Relaxed surfaces of NiAl (Pm-3m)

Miller indices refer to the conventional cell with roughly a = 2.9 Å. A slab's termination, or an adsorbate's site, needn't be the most stable one. Unless it was free, the lattice is the bulk crystal's, which may come from another functional.

A (110) slab with H added as an adsorbate (Al8HNi8), relaxed in RPBE with the first 8 atoms held:
17
Lattice="2.9161 4.124 0 -2.9161 4.124 0 0 0 20.166" pbc="T T F"
Al -1.458 4.124 5.673
Al 1.458 4.124 5.673
Ni 0 2.062 5.826
Ni 0 6.186 5.826
Ni 0 0 7.842
Al -1.458 2.062 7.78
Al 1.458 2.062 7.78
Ni 0 4.124 7.842
Al -1.458 4.135 9.834
Ni 0.009 2.08 9.852
Al 1.458 4.145 9.892
Ni -0.009 6.204 9.852
Ni -2.819 4.136 11.874
Ni -0.098 4.136 11.874
Al 1.458 6.124 11.938
Al 1.458 2.168 11.954
H -1.458 4.488 12.844

A (110) slab with H added as an adsorbate (Al8HNi8), relaxed in RPBE with the first 8 atoms held:
17
Lattice="2.9161 4.124 0 -2.9161 4.124 0 0 0 20.166" pbc="T T F"
Al -1.458 4.124 5.673
Al 1.458 4.124 5.673
Ni 0 2.062 5.826
Ni 0 6.186 5.826
Ni 0 0 7.842
Al -1.458 2.062 7.78
Al 1.458 2.062 7.78
Ni 0 4.124 7.842
Ni 0 2.099 9.808
Al -1.469 4.156 9.868
Al 1.469 4.156 9.868
Ni 0 6.221 9.867
Ni 0 4.146 11.778
Ni 0 0.014 11.897
Al -1.442 2.074 11.961
Al 1.442 2.074 11.961
H 0 1.099 13.052
